Relaxed structures: Fm-3m LiF(100) on Cmc21 Cs2S3(010)

8 cells of LiF(100) on 1 of Cs2S3(010), with [010] along [100]; the film is strained by +0.7% and −3.3% in the plane and +1.2% along its normal. The learned potential PET-MAD placed the film on the substrate, for up to three pairs of terminations. DFT then relaxed up to 6 Å on each side of the interface, with the rest of the substrate held and the rest of the film rigid, and the same atoms of each slab alone.

The interface (16 Cs, 72 F, 72 Li and 24 S atoms), relaxed in r2SCAN+rVV10:
184
Lattice="7.6703 0 0 0 7.9851 0 0 0 53.76" pbc="T T F"
Cs 7.667 0.148 7.386
Cs 3.835 5.561 7.576
S 2.157 2.639 8.305
S 5.506 2.642 8.318
S 3.83 1.474 8.729
S 7.662 5.481 9.658
S 1.686 6.635 10.096
S 5.971 6.634 10.102
Cs 0.005 1.77 10.881
Cs 3.834 3.892 11.212
Cs 3.835 7.94 12.704
Cs 0 5.717 13.076
S 1.674 2.646 13.791
S 5.996 2.646 13.791
S 0 1.493 14.242
S 3.835 5.485 15.163
S 2.161 6.638 15.614
S 5.509 6.638 15.614
Cs 3.835 1.725 16.329
Cs 0 3.948 16.701
Cs 0 7.94 18.18
Cs 3.835 5.717 18.553
S 2.161 2.646 19.268
S 5.509 2.646 19.268
S 3.835 1.493 19.718
S 0 5.485 20.64
S 1.674 6.638 21.09
S 5.996 6.638 21.09
Cs 0 1.725 21.805
Cs 3.835 3.948 22.178
Cs 3.839 7.778 23.871
Cs 0.006 5.848 24.112
S 1.693 2.614 24.661
S 5.985 2.618 24.662
S 0.003 1.487 25.156
S 3.853 5.538 26.576
S 2.149 6.695 26.94
S 5.549 6.707 26.939
Cs 3.839 1.764 27.254
Cs 0.004 3.991 27.396
Li 1.957 6.612 29.672
Li 5.753 6.613 29.68
F 1.953 0.651 30.05
F 1.913 4.558 30.033
F 5.8 4.559 30.032
Li 0.021 0.578 30.131
F 5.76 0.651 30.052
F 0.021 2.608 30.079
F 3.856 2.607 30.083
Li 3.856 4.639 30.107
F 0.021 6.592 30.051
F 3.856 6.591 30.104
Li 3.856 0.536 30.251
Li 1.935 2.601 30.251
Li 5.776 2.6 30.251
Li 0.022 4.666 30.312
F 0.022 0.61 32.102
Li 1.934 0.55 32.11
F 3.857 0.609 32.131
Li 5.779 0.55 32.11
F 1.937 2.603 32.136
F 5.776 2.604 32.136
F 0.021 4.596 32.147
F 3.857 4.588 32.099
Li 1.953 4.651 32.118
Li 5.761 4.651 32.118
Li 0.022 6.617 32.072
Li 3.856 6.575 32.068
F 5.779 6.591 32.147
Li 0.021 2.588 32.16
Li 3.856 2.61 32.151
F 1.935 6.591 32.15
Li 0.022 0.591 34.139
F 1.938 0.604 34.131
Li 3.857 0.59 34.135
F 5.776 0.604 34.13
F 0.022 2.595 34.136
Li 1.94 2.597 34.139
F 3.857 2.6 34.134
Li 5.774 2.597 34.138
Li 0.022 4.607 34.141
F 1.942 4.592 34.133
Li 3.857 4.604 34.139
F 5.772 4.592 34.133
F 0.021 6.595 34.138
Li 1.94 6.591 34.119
F 3.857 6.587 34.134
Li 5.774 6.591 34.119
F 0.022 0.599 36.141
Li 1.94 0.599 36.141
F 3.857 0.599 36.141
Li 5.775 0.599 36.141
Li 0.022 2.595 36.141
F 1.94 2.595 36.141
Li 3.857 2.595 36.141
F 5.775 2.595 36.141
F 0.022 4.591 36.141
Li 1.94 4.591 36.141
F 3.857 4.591 36.141
Li 5.775 4.591 36.141
Li 0.022 6.587 36.141
F 1.94 6.587 36.141
Li 3.857 6.587 36.141
F 5.775 6.587 36.141
Li 0.022 0.599 38.148
F 1.94 0.599 38.148
Li 3.857 0.599 38.148
F 5.775 0.599 38.148
F 0.022 2.595 38.148
Li 1.94 2.595 38.148
F 3.857 2.595 38.148
Li 5.775 2.595 38.148
Li 0.022 4.591 38.148
F 1.94 4.591 38.148
Li 3.857 4.591 38.148
F 5.775 4.591 38.148
F 0.022 6.587 38.148
Li 1.94 6.587 38.148
F 3.857 6.587 38.148
Li 5.775 6.587 38.148
F 0.022 0.599 40.155
Li 1.94 0.599 40.155
F 3.857 0.599 40.155
Li 5.775 0.599 40.155
Li 0.022 2.595 40.155
F 1.94 2.595 40.155
Li 3.857 2.595 40.155
F 5.775 2.595 40.155
F 0.022 4.591 40.155
Li 1.94 4.591 40.155
F 3.857 4.591 40.155
Li 5.775 4.591 40.155
Li 0.022 6.587 40.155
F 1.94 6.587 40.155
Li 3.857 6.587 40.155
F 5.775 6.587 40.155
Li 0.022 0.599 42.162
F 1.94 0.599 42.162
Li 3.857 0.599 42.162
F 5.775 0.599 42.162
F 0.022 2.595 42.162
Li 1.94 2.595 42.162
F 3.857 2.595 42.162
Li 5.775 2.595 42.162
Li 0.022 4.591 42.162
F 1.94 4.591 42.162
Li 3.857 4.591 42.162
F 5.775 4.591 42.162
F 0.022 6.587 42.162
Li 1.94 6.587 42.162
F 3.857 6.587 42.162
Li 5.775 6.587 42.162
F 0.024 0.598 44.172
Li 1.942 0.6 44.18
F 3.859 0.598 44.172
Li 5.777 0.6 44.18
Li 0.025 2.596 44.18
F 1.942 2.594 44.172
Li 3.86 2.596 44.18
F 5.777 2.594 44.172
F 0.024 4.591 44.172
Li 1.942 4.593 44.18
F 3.859 4.591 44.172
Li 5.777 4.593 44.18
Li 0.025 6.589 44.18
F 1.942 6.587 44.172
Li 3.86 6.589 44.18
F 5.777 6.587 44.172
Li 0.025 0.597 46.133
Li 3.86 0.597 46.133
Li 1.943 2.593 46.133
Li 5.778 2.593 46.133
Li 0.025 4.589 46.133
Li 3.86 4.589 46.133
Li 1.943 6.586 46.133
Li 5.778 6.586 46.133
F 1.943 0.599 46.216
F 5.778 0.599 46.216
F 0.025 2.595 46.216
F 3.86 2.595 46.216
F 1.943 4.591 46.216
F 5.778 4.591 46.216
F 0.025 6.587 46.216
F 3.86 6.587 46.216

The strained slab of Fm-3m LiF(100) alone (72 F and 72 Li atoms), relaxed in r2SCAN+rVV10:
144
Lattice="7.6703 0 0 0 7.9851 0 0 0 30.24" pbc="T T F"
Li 0.035 0.537 7.126
F 1.952 0.539 7.066
Li 3.87 0.538 7.125
F 5.788 0.539 7.066
F 0.035 2.536 7.066
Li 1.953 2.533 7.126
F 3.87 2.535 7.065
Li 5.788 2.535 7.126
Li 0.035 4.531 7.126
F 1.952 4.532 7.066
Li 3.87 4.529 7.126
F 5.787 4.532 7.066
F 0.035 6.528 7.066
Li 1.953 6.527 7.125
F 3.87 6.528 7.066
Li 5.787 6.527 7.126
F 0.034 0.539 9.097
Li 1.952 0.538 9.085
F 3.869 0.54 9.097
Li 5.787 0.538 9.083
Li 0.034 2.534 9.086
F 1.952 2.536 9.097
Li 3.869 2.533 9.09
F 5.787 2.536 9.097
F 0.034 4.532 9.097
Li 1.951 4.531 9.084
F 3.869 4.532 9.097
Li 5.786 4.531 9.085
Li 0.034 6.527 9.086
F 1.952 6.529 9.097
Li 3.869 6.528 9.085
F 5.787 6.528 9.097
Li 0.033 0.539 11.105
F 1.951 0.54 11.105
Li 3.869 0.539 11.106
F 5.786 0.54 11.105
F 0.034 2.537 11.105
Li 1.95 2.535 11.105
F 3.869 2.537 11.105
Li 5.787 2.537 11.105
Li 0.034 4.533 11.105
F 1.951 4.533 11.105
Li 3.868 4.532 11.105
F 5.786 4.533 11.105
F 0.034 6.529 11.105
Li 1.951 6.529 11.104
F 3.869 6.529 11.105
Li 5.786 6.528 11.105
F 0.033 0.541 13.115
Li 1.95 0.541 13.115
F 3.868 0.541 13.115
Li 5.786 0.541 13.115
Li 0.033 2.538 13.115
F 1.95 2.538 13.115
Li 3.868 2.538 13.115
F 5.786 2.538 13.115
F 0.033 4.534 13.115
Li 1.95 4.534 13.115
F 3.868 4.534 13.115
Li 5.786 4.534 13.115
Li 0.033 6.53 13.115
F 1.95 6.53 13.115
Li 3.868 6.53 13.115
F 5.786 6.53 13.115
Li 0.033 0.541 15.122
F 1.95 0.541 15.122
Li 3.868 0.541 15.122
F 5.786 0.541 15.122
F 0.033 2.538 15.122
Li 1.95 2.538 15.122
F 3.868 2.538 15.122
Li 5.786 2.538 15.122
Li 0.033 4.534 15.122
F 1.95 4.534 15.122
Li 3.868 4.534 15.122
F 5.786 4.534 15.122
F 0.033 6.53 15.122
Li 1.95 6.53 15.122
F 3.868 6.53 15.122
Li 5.786 6.53 15.122
F 0.033 0.541 17.128
Li 1.95 0.541 17.128
F 3.868 0.541 17.128
Li 5.786 0.541 17.128
Li 0.033 2.538 17.128
F 1.95 2.538 17.128
Li 3.868 2.538 17.128
F 5.786 2.538 17.128
F 0.033 4.534 17.128
Li 1.95 4.534 17.128
F 3.868 4.534 17.128
Li 5.786 4.534 17.128
Li 0.033 6.53 17.128
F 1.95 6.53 17.128
Li 3.868 6.53 17.128
F 5.786 6.53 17.128
Li 0.033 0.541 19.135
F 1.95 0.541 19.135
Li 3.868 0.541 19.135
F 5.786 0.541 19.135
F 0.033 2.538 19.135
Li 1.95 2.538 19.135
F 3.868 2.538 19.135
Li 5.786 2.538 19.135
Li 0.033 4.534 19.135
F 1.95 4.534 19.135
Li 3.868 4.534 19.135
F 5.786 4.534 19.135
F 0.033 6.53 19.135
Li 1.95 6.53 19.135
F 3.868 6.53 19.135
Li 5.786 6.53 19.135
F 0.035 0.541 21.145
F 3.87 0.541 21.145
F 1.952 2.537 21.145
F 5.787 2.537 21.145
F 0.035 4.533 21.145
F 3.87 4.533 21.145
F 1.952 6.53 21.145
F 5.787 6.53 21.145
Li 1.953 0.543 21.153
Li 5.788 0.543 21.153
Li 0.036 2.539 21.153
Li 3.871 2.539 21.153
Li 1.953 4.535 21.153
Li 5.788 4.535 21.153
Li 0.036 6.532 21.153
Li 3.871 6.532 21.153
Li 0.036 0.54 23.107
Li 3.871 0.54 23.107
Li 1.953 2.536 23.107
Li 5.789 2.536 23.107
Li 0.036 4.532 23.107
Li 3.871 4.532 23.107
Li 1.953 6.529 23.107
Li 5.789 6.529 23.107
F 1.954 0.541 23.189
F 5.789 0.541 23.189
F 0.036 2.538 23.189
F 3.871 2.538 23.189
F 1.954 4.534 23.189
F 5.789 4.534 23.189
F 0.036 6.53 23.189
F 3.871 6.53 23.189
